Relaxed surfaces of ZrGe (Pnma)

Miller indices refer to the conventional cell with roughly a = 7.1 Å, b = 3.9 Å, c = 5.4 Å. A slab's termination, or an adsorbate's site, needn't be the most stable one. Unless it was free, the lattice is the bulk crystal's, which may come from another functional.

A (010) slab (12 Ge and 12 Zr atoms), relaxed in RPBE:
24
Lattice="5.4598 0 0 0 7.1546 0 0 0 24.919" pbc="T T F"
Ge 0.56 3.294 7.399
Ge 2.17 6.872 7.399
Zr 3.314 2.347 7.723
Zr 4.876 5.924 7.723
Zr 0.699 1.287 9.446
Zr 2.031 4.865 9.446
Ge 3.556 0.34 9.525
Ge 4.633 3.918 9.525
Zr 3.441 2.307 11.491
Ge 0.831 3.244 11.457
Zr 4.749 5.884 11.491
Ge 1.899 6.821 11.457
Zr 0.711 1.27 13.428
Zr 2.019 4.848 13.428
Ge 3.561 0.333 13.462
Ge 4.629 3.911 13.462
Ge 0.826 3.237 15.394
Ge 1.903 6.814 15.394
Zr 3.428 2.29 15.473
Zr 4.761 5.867 15.473
Zr 0.584 1.231 17.196
Zr 2.146 4.808 17.196
Ge 3.289 0.283 17.52
Ge 4.9 3.86 17.52

A (010) slab with H added as an adsorbate (24 Ge, 1 H and 24 Zr atoms), relaxed in RPBE with the first 24 atoms held:
49
Lattice="5.4598 7.1546 0 -5.4598 7.1546 0 0 0 24.919" pbc="T T F"
Ge 0.56 3.294 6.149
Ge -3.289 6.872 6.149
Ge 2.17 6.872 6.149
Ge 0.56 10.449 6.149
Zr -0.584 5.924 6.473
Zr -2.146 9.501 6.473
Zr 3.314 9.501 6.473
Zr -0.584 13.078 6.473
Zr 0.699 1.287 8.196
Zr -3.428 4.865 8.196
Zr 2.031 4.865 8.196
Zr 0.699 8.442 8.196
Ge -0.826 3.918 8.275
Ge -1.903 7.495 8.275
Ge 3.556 7.495 8.275
Ge -0.826 11.072 8.275
Ge 0.831 3.244 10.207
Zr -0.711 5.884 10.241
Ge -3.561 6.821 10.207
Ge 1.899 6.821 10.207
Zr -2.019 9.462 10.241
Zr 3.441 9.462 10.241
Ge 0.831 10.398 10.207
Zr -0.711 13.039 10.241
Zr 0.7 1.275 12.171
Ge -0.835 3.905 12.219
Zr -3.439 4.838 12.168
Zr 2.01 4.842 12.179
Ge -1.867 7.498 12.188
Ge 3.561 7.476 12.235
Zr 0.722 8.44 12.193
Ge -0.827 11.093 12.226
Ge -3.483 6.847 14.058
Ge 0.809 3.222 14.165
Zr -0.694 5.858 14.217
Ge 1.902 6.805 14.156
Zr -2.036 9.464 14.186
Zr 3.408 9.454 14.243
Ge 0.813 10.415 14.164
Zr -0.655 13.046 14.315
Zr 0.618 1.165 15.938
Zr 0.56 8.396 15.937
Zr 2.1 4.798 15.979
Zr -3.421 4.898 15.953
H 0.404 13.393 16.149
Ge -2.128 7.443 16.236
Ge -0.604 3.837 16.279
Ge 3.229 7.439 16.288
Ge -0.695 10.927 16.305

A (010) slab with H added as an adsorbate (24 Ge, 1 H and 24 Zr atoms), relaxed in RPBE with the first 24 atoms held:
49
Lattice="5.4598 7.1546 0 -5.4598 7.1546 0 0 0 24.919" pbc="T T F"
Ge 0.56 3.294 6.149
Ge -3.289 6.872 6.149
Ge 2.17 6.872 6.149
Ge 0.56 10.449 6.149
Zr -0.584 5.924 6.473
Zr -2.146 9.501 6.473
Zr 3.314 9.501 6.473
Zr -0.584 13.078 6.473
Zr 0.699 1.287 8.196
Zr -3.428 4.865 8.196
Zr 2.031 4.865 8.196
Zr 0.699 8.442 8.196
Ge -0.826 3.918 8.275
Ge -1.903 7.495 8.275
Ge 3.556 7.495 8.275
Ge -0.826 11.072 8.275
Ge 0.831 3.244 10.207
Zr -0.711 5.884 10.241
Ge -3.561 6.821 10.207
Ge 1.899 6.821 10.207
Zr -2.019 9.462 10.241
Zr 3.441 9.462 10.241
Ge 0.831 10.398 10.207
Zr -0.711 13.039 10.241
Zr 0.714 1.269 12.169
Ge -0.837 3.912 12.215
Zr -3.447 4.848 12.185
Zr 2.022 4.85 12.166
Ge -1.9 7.476 12.217
Ge 3.559 7.492 12.208
Zr 0.707 8.432 12.183
Ge -0.83 11.064 12.213
Ge 0.822 3.243 14.12
Ge 1.899 6.822 14.143
Zr -0.698 5.849 14.241
Ge -3.565 6.806 14.169
Zr -2.031 9.441 14.212
Zr 3.446 9.454 14.227
Ge 0.834 10.407 14.164
Zr -0.728 13.031 14.216
Zr 0.569 1.269 15.93
Zr 2.072 4.802 15.946
Zr -3.316 4.806 16.042
Zr 0.567 8.384 15.95
Ge -2.173 7.449 16.273
Ge 3.281 7.418 16.26
Ge -0.596 11.02 16.251
Ge -0.667 3.875 16.35
H -2.022 4.354 17.531

A (010) slab with H added as an adsorbate (24 Ge, 1 H and 24 Zr atoms), relaxed in RPBE with the first 24 atoms held:
49
Lattice="5.4598 7.1546 0 -5.4598 7.1546 0 0 0 24.919" pbc="T T F"
Ge 0.56 3.294 6.149
Ge -3.289 6.872 6.149
Ge 2.17 6.872 6.149
Ge 0.56 10.449 6.149
Zr -0.584 5.924 6.473
Zr -2.146 9.501 6.473
Zr 3.314 9.501 6.473
Zr -0.584 13.078 6.473
Zr 0.699 1.287 8.196
Zr -3.428 4.865 8.196
Zr 2.031 4.865 8.196
Zr 0.699 8.442 8.196
Ge -0.826 3.918 8.275
Ge -1.903 7.495 8.275
Ge 3.556 7.495 8.275
Ge -0.826 11.072 8.275
Ge 0.831 3.244 10.207
Zr -0.711 5.884 10.241
Ge -3.561 6.821 10.207
Ge 1.899 6.821 10.207
Zr -2.019 9.462 10.241
Zr 3.441 9.462 10.241
Ge 0.831 10.398 10.207
Zr -0.711 13.039 10.241
Zr 0.709 1.271 12.184
Ge -0.835 3.9 12.229
Zr -3.436 4.849 12.179
Zr 2.007 4.843 12.19
Ge -1.871 7.486 12.2
Ge 3.56 7.497 12.215
Zr 0.725 8.445 12.201
Ge -0.827 11.068 12.205
Ge -3.523 6.83 14.111
Ge 1.914 6.819 14.149
Ge 0.811 3.182 14.199
Zr -0.675 5.856 14.215
Zr -2.011 9.456 14.18
Ge 0.843 10.454 14.191
Zr -0.704 13.03 14.185
Zr 3.432 9.44 14.252
Zr 2.103 4.81 15.953
Zr 0.626 8.418 15.951
Zr 0.675 1.089 16.068
Zr -3.481 5.006 16.084
Ge -2.012 7.478 16.212
Ge -0.601 3.83 16.289
Ge 3.318 7.394 16.263
Ge -0.664 11.008 16.263
H -4.611 6.432 17.035
